Relaxed point defects in Y2O3 (Pnma)

Each is one defect in a periodic cell, named by the atoms that it adds and removes. Nearby atoms may have rearranged, and its site needn't be the most stable one. Unless it was free, the lattice is the bulk crystal's, which may come from another functional.

One interstitial As atom (AsO72Y48, charge -1), loosely relaxed in r2SCAN:
121
Lattice="5.9752 -9.9441 0 5.9752 9.9441 0 0 0 12.9259" pbc="T T T"
Y 4.425 -4.164 0.593
O 6.732 -0.891 0.647
Y 4.47 -0.843 0.623
Y 4.381 2.479 0.57
Y 10.356 2.456 0.638
Y 4.459 5.753 0.582
O 6.753 -4.242 0.718
O 0.871 -0.866 0.716
Y 10.415 -0.886 0.683
O 6.777 -7.539 0.755
O 6.755 2.532 0.791
O 6.831 5.807 0.765
O 9.033 -2.633 1.038
O 3.083 4.113 1.196
O 3.145 -2.485 1.289
O 3.125 0.808 1.306
O 9.045 0.8 1.383
O 9.104 4.16 1.357
Y 7.141 -2.74 2.374
Y 7.051 -5.956 2.45
Y 1.156 0.763 2.476
Y 7.058 4.276 2.546
Y 7.179 7.506 2.45
Y 6.864 1.126 2.562
O 5.218 -7.361 2.809
O 5.217 -4.073 2.819
O 5.18 -0.75 2.823
O 5.114 2.546 2.8
O 5.228 5.802 2.788
O 5.496 9.115 2.823
As 8.55 -0.701 3.157
O 8.197 -4.524 3.53
O 2.303 -0.833 3.605
O 2.228 2.42 3.587
O 8.167 2.677 3.624
O 8.219 5.873 3.606
Y 4.067 -5.686 3.896
Y 4.143 -2.401 3.944
Y 4.03 0.854 3.927
Y 4.049 4.156 3.908
Y 10.337 -2.489 4.049
Y 10.307 1.018 4.085
O 8.159 -2.168 4.362
O 6.108 0.889 5.042
O 6.252 -9.064 5.1
O 6.074 -5.744 5.129
O 6.137 4.189 5.074
O 6.204 7.496 5.215
O 5.878 -2.464 5.351
O 3.8 2.54 5.649
O 3.885 5.831 5.639
O 3.765 -4.154 5.661
Y 7.472 -4.02 5.652
O 3.785 -0.733 5.675
O 9.81 2.512 5.675
Y 7.43 -7.361 5.827
Y 1.5 -0.779 5.849
O 9.925 -0.717 5.756
Y 7.431 2.516 5.79
Y 7.453 5.816 5.835
Y 7.356 -0.811 5.896
Y 4.577 -5.769 7.111
Y 4.536 0.871 7.131
Y 4.555 4.183 7.098
O 8.143 -5.674 7.229
Y 4.531 -2.468 7.153
Y 10.543 0.856 7.218
Y 4.558 7.506 7.174
O 2.178 -2.455 7.306
O 8.138 -2.466 7.307
O 2.175 0.888 7.304
O 8.139 0.868 7.297
O 8.139 4.159 7.285
O 5.886 -7.419 7.827
O 5.821 -0.784 7.884
O 5.835 2.512 7.851
O 5.818 5.819 7.922
O 5.73 -4.125 8.013
O 5.841 9.145 7.964
Y 7.863 -4.131 8.971
Y 1.924 2.497 9.027
Y 7.898 2.495 8.997
Y 7.899 5.799 9.042
Y 1.93 -0.82 9.06
Y 7.905 -0.809 9.06
O 3.769 4.105 9.25
O 3.754 -5.855 9.298
O 3.744 -2.473 9.331
O 9.75 -2.464 9.297
O 3.778 0.829 9.29
O 9.741 0.853 9.324
O 6.734 -2.451 10.041
O 6.735 -5.821 10.059
O 0.761 0.869 10.097
O 6.758 0.862 10.085
O 6.766 4.128 10.07
O 6.758 7.454 10.075
Y 4.906 -4.149 10.311
Y 4.912 -0.836 10.342
Y 4.927 2.478 10.317
Y 4.89 5.788 10.302
Y 4.896 -7.45 10.391
Y 10.879 -0.831 10.378
O 8.781 -4.186 11.354
O 2.827 -0.827 11.43
O 8.777 -0.826 11.424
O 2.831 -4.179 11.457
O 2.853 2.465 11.474
O 8.838 2.462 11.594
O 5.121 -2.541 12.049
O 5.16 4.141 12.047
O 5.137 -5.856 12.088
O 5.142 0.837 12.076
O 11.091 0.751 12.137
O 5.16 7.445 12.081
Y 7.541 -5.823 12.201
Y 1.583 -2.501 12.201
Y 7.539 -2.512 12.172
Y 1.558 0.807 12.228
Y 7.535 4.129 12.242
Y 7.506 0.794 12.275

One interstitial As atom (AsO72Y48, charge +1), loosely relaxed in r2SCAN:
121
Lattice="5.9752 -9.9441 0 5.9752 9.9441 0 0 0 12.9259" pbc="T T T"
As 6.49 -2.443 0.265
Y 10.46 -0.777 0.708
Y 4.446 2.485 0.663
Y 10.415 2.49 0.662
Y 4.482 5.745 0.711
O 6.803 -7.49 0.825
O 6.668 -4.488 0.817
Y 4.294 -4.188 0.768
O 0.817 -0.849 0.817
Y 4.257 -0.779 0.772
O 6.644 -0.487 0.798
O 6.808 2.516 0.824
O 6.789 5.822 0.814
O 9.089 -2.486 1.162
O 3.071 -2.492 1.468
O 9.163 0.831 1.462
O 3.097 0.878 1.457
O 3.2 4.134 1.477
O 9.082 4.106 1.458
Y 7.048 -5.833 2.562
Y 1.076 0.841 2.605
Y 7.044 0.851 2.567
Y 7.054 4.128 2.601
Y 7.019 7.456 2.574
O 5.208 -7.455 2.849
O 5.213 2.473 2.849
O 5.151 -4.142 2.91
Y 6.95 -2.503 2.871
O 11.17 -0.857 2.86
O 5.148 -0.83 2.905
O 5.198 5.83 2.861
O 8.19 -0.833 3.648
O 8.186 2.489 3.648
O 8.195 -4.154 3.656
O 2.186 -0.84 3.653
O 2.211 2.475 3.653
O 8.161 5.809 3.655
Y 4.069 -5.81 3.942
Y 3.979 -2.486 3.936
Y 4.065 0.837 3.944
Y 10.024 0.835 3.893
Y 4.055 4.134 3.889
Y 10.061 -2.487 3.989
O 6.116 -9.123 5.06
O 6.115 -5.799 5.09
O 6.141 -2.489 5.067
O 6.117 0.823 5.084
O 6.12 4.148 5.058
O 6.096 7.458 5.139
O 3.798 -4.127 5.673
O 3.799 -0.845 5.673
O 9.791 -0.836 5.664
O 3.809 2.473 5.655
O 9.781 2.498 5.654
O 3.818 5.806 5.666
Y 7.397 -7.463 5.824
Y 7.42 -4.161 5.841
Y 1.427 -0.826 5.833
Y 7.418 -0.815 5.835
Y 7.398 2.486 5.822
Y 7.403 5.798 5.834
Y 4.554 -5.794 7.119
Y 4.549 -2.488 7.135
Y 4.554 0.822 7.12
Y 10.522 0.851 7.082
Y 4.548 4.121 7.083
Y 4.53 7.455 7.16
O 8.139 -5.803 7.262
O 2.156 -2.485 7.316
O 8.168 -2.486 7.298
O 2.157 0.813 7.289
O 8.138 0.825 7.261
O 8.132 4.155 7.288
O 5.859 -7.448 7.816
O 5.858 -4.137 7.836
O 5.857 -0.837 7.836
O 5.861 2.474 7.813
O 5.79 5.798 7.931
O 5.786 9.117 7.93
Y 7.868 -4.206 8.976
Y 1.962 -0.841 9.038
Y 7.864 -0.771 8.975
Y 1.905 2.457 9.018
Y 7.879 2.514 9.012
Y 7.942 5.812 9.036
O 9.767 0.93 9.214
O 3.793 4.043 9.213
O 3.772 -5.739 9.293
O 3.799 -2.482 9.324
O 3.77 0.77 9.293
O 9.683 -2.487 9.424
O 6.698 -5.822 10.058
O 6.821 -2.491 10.131
O 0.789 0.814 10.08
O 6.7 0.852 10.059
O 6.767 4.159 10.081
O 6.77 7.457 10.106
Y 4.991 5.689 10.249
Y 10.967 -0.717 10.251
Y 4.865 -7.416 10.367
Y 4.92 -4.155 10.401
Y 4.919 -0.809 10.405
Y 4.864 2.447 10.37
O 8.927 -4.498 11.302
O 8.927 -0.48 11.302
O 2.829 -4.124 11.549
O 2.802 2.455 11.477
O 8.785 2.519 11.483
O 2.825 -0.842 11.553
Y 8.617 -2.491 11.682
O 4.994 7.456 12.048
O 5.07 -5.815 12.078
O 4.971 -2.472 12.139
O 5.067 0.85 12.078
O 11.162 0.859 12.116
O 5.189 4.113 12.116
Y 7.468 -5.849 12.221
Y 7.477 0.88 12.214
Y 1.519 -2.485 12.254
Y 1.54 0.833 12.273
Y 7.522 4.143 12.275

One interstitial As atom (AsO72Y48, charge +3), loosely relaxed in r2SCAN:
121
Lattice="5.9752 -9.9441 0 5.9752 9.9441 0 0 0 12.9259" pbc="T T T"
Y 10.845 -0.833 0.289
Y 4.428 -4.153 0.634
Y 4.427 2.494 0.634
Y 10.409 2.527 0.64
Y 4.434 5.757 0.639
Y 4.34 -0.829 0.71
O 6.809 -7.487 0.808
O 6.754 -4.191 0.838
O 1.001 -0.831 0.757
O 6.753 2.533 0.838
O 6.811 5.828 0.808
O 7.057 -0.827 1.002
O 3.132 -2.512 1.406
O 3.129 0.854 1.404
O 3.131 4.13 1.387
O 9.108 4.155 1.389
O 8.927 -2.73 1.606
As 8.753 -0.824 1.618
O 8.923 1.076 1.618
Y 7.059 -5.9 2.549
Y 1.081 0.816 2.517
Y 7.06 4.243 2.548
Y 7.059 7.47 2.518
Y 6.861 -2.745 2.735
O 11.169 -0.829 2.707
Y 6.858 1.088 2.739
O 5.209 -7.442 2.832
O 5.167 -0.828 2.817
O 5.209 5.784 2.832
O 5.14 -4.157 2.858
O 5.138 2.5 2.858
O 8.268 -0.831 3.349
O 2.195 -0.828 3.63
O 2.192 2.428 3.643
O 8.168 5.858 3.643
O 8.145 -4.279 3.696
O 8.143 2.623 3.699
Y 4.05 -5.777 3.928
Y 3.986 -2.47 3.929
Y 3.984 0.812 3.928
Y 4.052 4.121 3.929
Y 10.101 -2.558 3.951
Y 10.101 0.901 3.953
O 6.203 -2.489 4.968
O 6.202 0.831 4.97
O 6.086 -9.138 5.09
O 6.079 -5.82 5.127
O 6.077 4.163 5.13
O 6.085 7.48 5.09
O 3.832 -0.829 5.636
O 9.686 -0.829 5.568
O 3.816 -4.111 5.652
O 3.815 2.453 5.651
O 9.781 2.472 5.653
O 3.805 5.815 5.653
Y 7.389 -7.471 5.824
Y 1.427 -0.83 5.824
Y 7.39 5.814 5.822
Y 7.409 -4.174 5.854
Y 7.373 -0.83 5.885
Y 7.408 2.517 5.856
Y 4.554 -5.801 7.11
Y 4.537 -2.487 7.134
Y 4.537 0.83 7.134
Y 10.491 0.837 7.109
Y 4.554 4.142 7.11
Y 4.515 7.449 7.108
O 8.145 -5.822 7.28
O 2.165 -2.471 7.28
O 8.137 -2.495 7.296
O 2.165 0.811 7.28
O 8.137 0.836 7.296
O 8.145 4.165 7.281
O 5.889 -0.829 7.766
O 5.814 -7.473 7.879
O 5.827 -4.141 7.881
O 5.829 2.483 7.88
O 5.812 5.814 7.882
O 5.775 9.115 7.893
Y 7.894 -4.154 9.029
Y 1.991 -0.829 9.011
Y 7.883 -0.83 9.032
Y 1.917 2.489 9.001
Y 7.896 2.495 9.027
Y 7.891 5.797 9.002
O 3.768 -5.802 9.299
O 3.795 -2.472 9.304
O 9.738 -2.484 9.298
O 3.795 0.812 9.304
O 9.738 0.825 9.299
O 3.767 4.142 9.299
O 6.765 -5.809 10.094
O 6.76 -2.487 10.104
Y 10.958 -0.83 10.145
O 0.83 0.81 10.061
O 6.761 0.829 10.104
O 6.766 4.149 10.094
O 6.806 7.477 10.061
Y 4.925 -7.445 10.335
Y 4.911 -4.163 10.336
Y 4.909 2.503 10.336
Y 4.926 5.784 10.334
Y 4.926 -0.83 10.426
O 2.909 -4.161 11.535
O 2.908 -0.83 11.521
O 2.908 2.501 11.536
O 8.828 -4.143 11.556
O 8.857 -0.83 11.623
O 8.829 2.484 11.56
O 5.164 -5.818 12.106
O 11.209 0.905 12.057
O 5.164 4.157 12.105
O 5.235 7.376 12.054
Y 1.656 -2.516 12.209
Y 7.533 -2.54 12.232
O 5.221 -2.418 12.192
O 5.22 0.76 12.191
Y 1.655 0.855 12.21
Y 7.531 0.881 12.232
Y 7.531 -5.814 12.282
Y 7.53 4.156 12.282

One interstitial As atom (AsO72Y48, charge +5), loosely relaxed in r2SCAN:
121
Lattice="5.9752 -9.9441 0 5.9752 9.9441 0 0 0 12.9259" pbc="T T T"
Y 10.748 -0.829 0.165
Y 4.494 -7.393 0.601
Y 4.424 -4.136 0.631
Y 4.424 2.479 0.632
Y 4.495 5.732 0.6
Y 4.26 -0.829 0.697
O 6.816 -7.433 0.814
O 0.84 -0.829 0.85
O 6.817 5.775 0.815
O 6.817 -4.134 0.883
O 6.817 2.476 0.884
O 7.198 -0.83 1.137
O 9.13 -2.386 1.275
O 9.129 0.728 1.276
O 3.064 -2.525 1.371
O 3.063 0.867 1.372
O 9.149 4.128 1.422
O 3.174 4.157 1.422
As 8.819 -0.83 1.935
Y 1.09 0.886 2.516
Y 7.067 7.399 2.515
Y 7.097 -5.837 2.557
O 10.574 -0.83 2.586
Y 7.097 4.179 2.557
Y 6.762 -2.694 2.749
Y 6.762 1.036 2.749
O 5.197 -7.477 2.813
O 5.118 -0.83 2.808
O 5.198 5.819 2.813
O 5.111 -4.114 2.85
O 5.111 2.455 2.85
O 8.153 -0.83 3.514
O 8.198 -4.11 3.638
O 2.136 -0.829 3.612
O 2.208 2.46 3.633
O 8.198 2.451 3.638
O 8.183 5.825 3.633
Y 4.075 -5.756 3.911
Y 4.077 4.098 3.911
Y 3.936 -2.465 3.972
Y 3.937 0.807 3.971
Y 10.109 -2.643 4.085
Y 10.108 0.984 4.084
O 6.11 -9.137 5.028
O 6.139 -5.8 5.012
O 6.156 -2.48 4.987
O 6.156 0.822 4.988
O 6.139 4.142 5.012
O 6.109 7.477 5.029
O 3.815 -4.125 5.65
O 3.797 -0.828 5.634
O 9.725 -0.829 5.612
O 3.815 2.467 5.649
O 9.796 2.512 5.677
O 3.82 5.773 5.677
Y 7.398 -7.456 5.824
Y 7.4 -4.165 5.846
Y 1.42 -0.83 5.833
Y 7.4 2.509 5.846
Y 7.399 5.797 5.824
Y 7.366 -0.83 5.933
Y 4.536 -5.788 7.128
Y 4.543 -2.488 7.14
Y 4.543 0.829 7.141
Y 4.538 4.13 7.129
Y 10.488 0.841 7.16
Y 4.513 7.444 7.159
O 8.13 -5.817 7.275
O 2.164 -2.479 7.272
O 8.144 -2.507 7.291
O 2.163 0.821 7.271
O 8.143 0.848 7.29
O 8.13 4.159 7.276
O 5.89 -0.829 7.769
O 5.809 -7.461 7.878
O 5.836 -4.139 7.86
O 5.836 2.48 7.859
O 5.809 5.803 7.88
O 5.787 9.115 7.883
Y 7.879 -4.157 9.019
Y 2.018 -0.829 9.004
Y 1.917 2.484 9.002
Y 7.879 2.498 9.019
Y 7.892 5.801 9.002
Y 7.89 -0.829 9.061
O 3.764 -5.786 9.299
O 3.797 -2.462 9.316
O 9.746 -2.486 9.299
O 3.796 0.804 9.316
O 9.745 0.828 9.299
O 3.763 4.128 9.299
O 0.845 0.8 10.047
O 6.82 7.486 10.047
O 6.767 -5.807 10.1
O 6.755 -2.489 10.114
Y 11 -0.829 10.09
O 6.755 0.83 10.115
O 6.767 4.149 10.1
Y 4.929 -7.436 10.314
Y 4.911 -4.152 10.347
Y 4.911 2.493 10.347
Y 4.93 5.776 10.314
Y 4.926 -0.829 10.445
O 2.913 -4.158 11.556
O 8.859 -4.13 11.583
O 2.892 -0.83 11.593
O 8.86 -0.829 11.581
O 2.913 2.499 11.557
O 8.859 2.472 11.584
O 11.24 0.919 12.026
O 5.264 7.367 12.025
O 5.187 -5.78 12.122
O 5.187 4.121 12.122
Y 1.639 -2.53 12.218
Y 7.549 -2.521 12.246
O 5.237 -2.392 12.234
O 5.237 0.734 12.234
Y 1.639 0.871 12.217
Y 7.549 0.864 12.246
Y 7.558 -5.793 12.277
Y 7.556 4.135 12.277

One interstitial As atom (AsO72Y48, atomic moments summing to 0.8 μB), loosely relaxed in r2SCAN:
121
Lattice="5.9752 -9.9441 0 5.9752 9.9441 0 0 0 12.9259" pbc="T T T"
Y 4.407 -4.167 0.583
Y 10.515 -0.854 0.614
Y 4.455 -0.842 0.618
Y 4.38 2.493 0.57
Y 10.358 2.465 0.632
Y 4.425 5.783 0.599
O 6.765 -4.203 0.746
O 6.727 -0.873 0.669
O 0.894 -0.846 0.702
O 6.788 -7.533 0.758
O 6.757 2.529 0.791
O 6.809 5.819 0.769
O 3.086 4.126 1.226
O 3.129 -2.49 1.273
O 9.067 -2.498 1.276
O 3.145 0.81 1.328
O 9.058 0.751 1.355
O 9.092 4.154 1.352
Y 6.986 -2.719 2.424
Y 7.177 7.498 2.441
Y 7.044 -5.952 2.465
Y 1.174 0.767 2.47
Y 6.843 1.13 2.538
Y 7.051 4.272 2.549
O 5.212 -7.376 2.807
O 5.175 -4.095 2.819
O 5.186 -0.822 2.824
O 5.108 2.528 2.798
O 5.224 5.771 2.792
O 5.501 9.111 2.809
As 8.589 -0.696 3.021
O 8.172 -4.517 3.55
O 2.301 -0.845 3.61
O 2.228 2.416 3.597
O 8.164 2.63 3.607
O 8.206 5.868 3.611
Y 4.057 -5.712 3.904
Y 4.04 0.825 3.927
Y 4.034 4.135 3.901
Y 10.332 -2.524 4.019
Y 4.096 -2.431 3.968
Y 10.33 0.991 4.085
O 8.159 -2.115 4.242
O 6.173 0.849 4.974
O 6.248 -9.074 5.109
O 6.07 -5.76 5.133
O 6.138 4.171 5.067
O 6.178 7.497 5.222
O 5.897 -2.486 5.322
Y 7.472 -4.043 5.649
O 3.821 2.51 5.647
O 3.879 5.828 5.626
O 3.757 -4.157 5.665
O 3.797 -0.742 5.677
O 9.865 -0.699 5.713
O 9.807 2.505 5.665
Y 7.437 -7.375 5.828
Y 7.435 2.505 5.784
Y 7.434 5.808 5.841
Y 1.499 -0.789 5.854
Y 7.363 -0.834 5.914
Y 4.574 -5.773 7.112
Y 4.539 -2.474 7.149
Y 4.531 0.863 7.145
Y 4.557 4.177 7.098
O 8.148 -5.69 7.225
Y 10.529 0.859 7.213
Y 4.557 7.5 7.155
O 2.181 -2.457 7.305
O 8.149 -2.479 7.29
O 2.175 0.881 7.306
O 8.13 0.864 7.301
O 8.135 4.15 7.285
O 5.873 -7.423 7.845
O 5.837 -0.794 7.87
O 5.823 2.507 7.86
O 5.822 5.819 7.899
O 5.826 9.144 7.947
O 5.743 -4.126 8.005
Y 7.866 -4.127 8.96
Y 1.92 2.506 9.026
Y 7.892 2.5 8.995
Y 7.895 5.799 9.037
Y 1.938 -0.819 9.055
Y 7.908 -0.806 9.071
O 3.752 -5.839 9.301
O 3.751 -2.471 9.327
O 9.747 -2.472 9.295
O 3.78 0.833 9.291
O 9.739 0.854 9.321
O 3.76 4.136 9.264
O 6.752 -5.799 10.071
O 6.753 -2.457 10.061
O 0.772 0.865 10.083
O 6.757 0.858 10.083
O 6.758 4.136 10.073
O 6.753 7.457 10.075
Y 4.915 -4.143 10.312
Y 4.912 -0.83 10.347
Y 10.888 -0.827 10.34
Y 4.923 2.489 10.32
Y 4.892 5.794 10.321
Y 4.897 -7.441 10.382
O 2.836 -0.824 11.429
O 8.789 -0.826 11.435
O 2.842 -4.174 11.473
O 8.823 -4.149 11.478
O 2.858 2.485 11.479
O 8.838 2.471 11.593
O 5.15 -5.85 12.1
O 5.134 -2.529 12.057
O 5.14 0.843 12.077
O 11.114 0.783 12.108
O 5.159 4.16 12.069
O 5.15 7.462 12.091
Y 7.544 -5.808 12.221
Y 1.592 -2.498 12.198
Y 7.529 -2.488 12.204
Y 1.574 0.823 12.21
Y 7.527 4.139 12.248
Y 7.513 0.802 12.264

One interstitial As atom (AsO72Y48, charge +2, atomic moments summing to 0.8 μB), loosely relaxed in r2SCAN:
121
Lattice="5.9752 -9.9441 0 5.9752 9.9441 0 0 0 12.9259" pbc="T T T"
As 6.603 -2.478 0.152
Y 10.459 -0.779 0.701
Y 4.423 2.494 0.66
Y 10.396 2.483 0.659
Y 4.484 5.747 0.702
O 6.786 -7.453 0.835
O 6.635 -4.317 0.816
Y 4.225 -4.205 0.763
O 0.814 -0.845 0.823
Y 4.218 -0.768 0.764
O 6.63 -0.655 0.814
O 6.786 2.48 0.835
O 6.788 5.818 0.82
O 9.073 -2.487 1.097
O 9.114 0.811 1.42
O 3.14 4.159 1.426
O 3.064 -2.488 1.471
O 3.073 0.891 1.453
O 9.049 4.084 1.454
Y 7.029 -5.831 2.583
Y 1.063 0.843 2.618
Y 7.031 0.856 2.588
Y 7.036 4.128 2.614
Y 7.013 7.458 2.576
O 5.187 -7.463 2.847
O 5.188 2.484 2.847
O 5.139 -4.135 2.886
Y 6.948 -2.49 2.857
O 11.156 -0.853 2.856
O 5.138 -0.837 2.885
O 5.182 5.827 2.855
O 8.186 -4.135 3.637
O 8.186 -0.842 3.635
O 2.199 2.499 3.648
O 8.174 2.474 3.647
O 2.183 -0.836 3.656
O 8.158 5.806 3.656
Y 4.059 -5.81 3.947
Y 3.976 -2.486 3.941
Y 4.056 0.838 3.95
Y 10.014 0.832 3.903
Y 4.044 4.139 3.897
Y 10.064 -2.486 3.996
O 6.151 -2.486 5.043
O 6.118 -9.122 5.054
O 6.125 -5.793 5.059
O 6.125 0.819 5.055
O 6.121 4.148 5.053
O 6.096 7.458 5.141
O 3.805 -4.127 5.671
O 3.806 -0.846 5.672
O 9.788 -0.834 5.661
O 3.806 2.47 5.651
O 9.78 2.504 5.652
O 3.813 5.804 5.66
Y 7.395 -7.46 5.829
Y 7.42 -4.156 5.838
Y 1.428 -0.824 5.836
Y 7.42 -0.815 5.836
Y 7.395 2.483 5.828
Y 7.404 5.798 5.837
Y 4.552 -5.792 7.123
Y 4.552 -2.488 7.137
Y 4.552 0.821 7.123
Y 10.523 0.856 7.08
Y 4.549 4.117 7.081
Y 4.532 7.455 7.157
O 8.138 -5.797 7.262
O 2.168 -2.485 7.32
O 8.167 -2.485 7.299
O 2.165 0.813 7.294
O 8.138 0.822 7.264
O 8.14 4.157 7.292
O 5.867 -7.442 7.806
O 5.855 -4.137 7.843
O 5.853 -0.836 7.842
O 5.869 2.47 7.805
O 5.792 5.794 7.928
O 5.789 9.12 7.928
Y 7.861 -4.213 8.97
Y 1.974 -0.842 9.032
Y 7.856 -0.761 8.972
Y 1.906 2.458 9.018
Y 7.881 2.513 9.016
Y 7.953 5.813 9.029
O 9.777 0.947 9.212
O 3.802 4.023 9.21
O 3.777 -5.738 9.306
O 3.808 -2.484 9.342
O 3.777 0.765 9.307
O 9.7 -2.485 9.415
O 6.701 -5.827 10.078
O 6.821 -2.489 10.146
O 0.804 0.812 10.085
O 6.701 0.857 10.079
O 6.781 4.16 10.085
O 6.79 7.456 10.096
Y 10.991 -0.697 10.227
Y 5.013 5.668 10.224
Y 4.87 -7.411 10.382
Y 4.919 -4.164 10.407
Y 4.921 -0.807 10.411
Y 4.87 2.44 10.383
O 8.932 -4.519 11.287
O 8.933 -0.456 11.288
O 2.811 2.462 11.51
O 8.789 2.51 11.514
O 2.847 -4.125 11.594
Y 8.727 -2.488 11.599
O 2.849 -0.845 11.595
O 5.027 7.456 12.035
O 5.091 -5.796 12.114
O 5.09 0.827 12.116
O 11.169 0.864 12.12
O 5.195 4.108 12.118
Y 7.486 -5.839 12.247
O 5.014 -2.485 12.235
Y 7.49 0.867 12.246
Y 1.508 -2.484 12.254
Y 1.535 0.84 12.286
Y 7.511 4.131 12.287

One interstitial As atom (AsO72Y48, charge +4, atomic moments summing to 0.9 μB), loosely relaxed in r2SCAN:
121
Lattice="5.9752 -9.9441 0 5.9752 9.9441 0 0 0 12.9259" pbc="T T T"
Y 10.827 -0.829 0.31
Y 4.471 -7.403 0.609
Y 4.425 -4.147 0.632
Y 4.425 2.489 0.632
Y 4.471 5.745 0.609
Y 4.304 -0.829 0.707
O 6.817 -7.467 0.806
O 0.984 -0.829 0.763
O 6.817 5.809 0.807
O 6.779 -4.164 0.851
O 6.779 2.507 0.851
O 7.062 -0.829 1.034
O 3.115 -2.52 1.409
O 3.115 0.862 1.409
O 3.146 4.15 1.385
O 9.121 4.136 1.385
O 8.974 -2.609 1.542
O 8.975 0.951 1.541
As 8.698 -0.829 1.687
Y 7.076 -5.887 2.547
Y 1.072 0.83 2.516
Y 7.076 4.229 2.548
Y 7.048 7.456 2.516
O 11.068 -0.829 2.671
O 5.204 -7.455 2.816
Y 6.813 -2.743 2.753
O 5.148 -0.83 2.815
Y 6.813 1.084 2.753
O 5.204 5.796 2.815
O 5.129 -4.154 2.851
O 5.129 2.496 2.851
O 8.239 -0.829 3.382
O 2.169 -0.829 3.622
O 2.19 2.435 3.636
O 8.166 5.851 3.636
O 8.167 -4.221 3.665
O 8.167 2.562 3.665
Y 4.058 -5.78 3.924
Y 3.96 -2.472 3.934
Y 3.961 0.813 3.933
Y 4.06 4.122 3.924
Y 10.112 -2.567 3.983
Y 10.112 0.908 3.983
O 6.189 -2.49 4.966
O 6.189 0.832 4.966
O 6.09 -9.136 5.078
O 6.095 -5.815 5.094
O 6.095 4.156 5.095
O 6.09 7.477 5.077
O 3.812 -4.114 5.647
O 3.816 -0.829 5.63
O 9.694 -0.829 5.573
O 3.812 2.457 5.646
O 9.787 2.479 5.653
O 3.812 5.806 5.654
Y 7.392 -7.466 5.823
Y 7.412 -4.175 5.848
Y 1.42 -0.83 5.83
Y 7.412 2.517 5.849
Y 7.393 5.808 5.822
Y 7.367 -0.829 5.877
Y 4.551 -5.797 7.111
Y 4.535 -2.492 7.13
Y 4.535 0.834 7.13
Y 10.491 0.837 7.126
Y 4.552 4.137 7.111
Y 4.516 7.449 7.126
O 8.141 -5.82 7.279
O 2.162 -2.473 7.28
O 8.139 -2.497 7.286
O 2.162 0.814 7.279
O 8.14 0.838 7.286
O 8.142 4.162 7.279
O 5.893 -0.829 7.743
O 5.804 -7.471 7.891
O 5.832 -4.139 7.877
O 5.832 2.48 7.876
O 5.804 5.812 7.892
O 5.776 9.115 7.896
Y 7.891 -4.155 9.023
Y 1.991 -0.829 9.012
Y 7.866 -0.83 8.991
Y 1.92 2.488 8.999
Y 7.891 2.497 9.021
Y 7.894 5.797 9
O 3.768 -5.802 9.298
O 3.796 -2.467 9.305
O 9.727 -2.467 9.314
O 3.795 0.808 9.305
O 9.727 0.808 9.314
O 3.768 4.143 9.298
O 6.771 -5.805 10.097
O 6.766 -2.475 10.107
O 0.829 0.812 10.062
O 6.766 0.817 10.107
O 6.771 4.145 10.098
O 6.804 7.474 10.063
Y 10.97 -0.83 10.153
Y 4.928 -7.446 10.32
Y 4.91 -4.161 10.331
Y 4.909 2.502 10.331
Y 4.928 5.787 10.32
Y 4.924 -0.829 10.437
O 2.915 -4.159 11.54
O 2.904 -0.829 11.536
O 2.915 2.501 11.54
O 8.848 -4.136 11.571
O 8.848 2.479 11.571
O 8.885 -0.829 11.787
O 5.181 -5.806 12.111
O 11.221 0.896 12.065
O 5.18 4.148 12.111
O 5.245 7.389 12.065
Y 1.651 -2.519 12.21
Y 7.529 -2.544 12.229
O 5.22 -2.414 12.203
O 5.22 0.755 12.203
Y 1.651 0.86 12.21
Y 7.529 0.886 12.23
Y 7.551 -5.809 12.278
Y 7.551 4.152 12.279
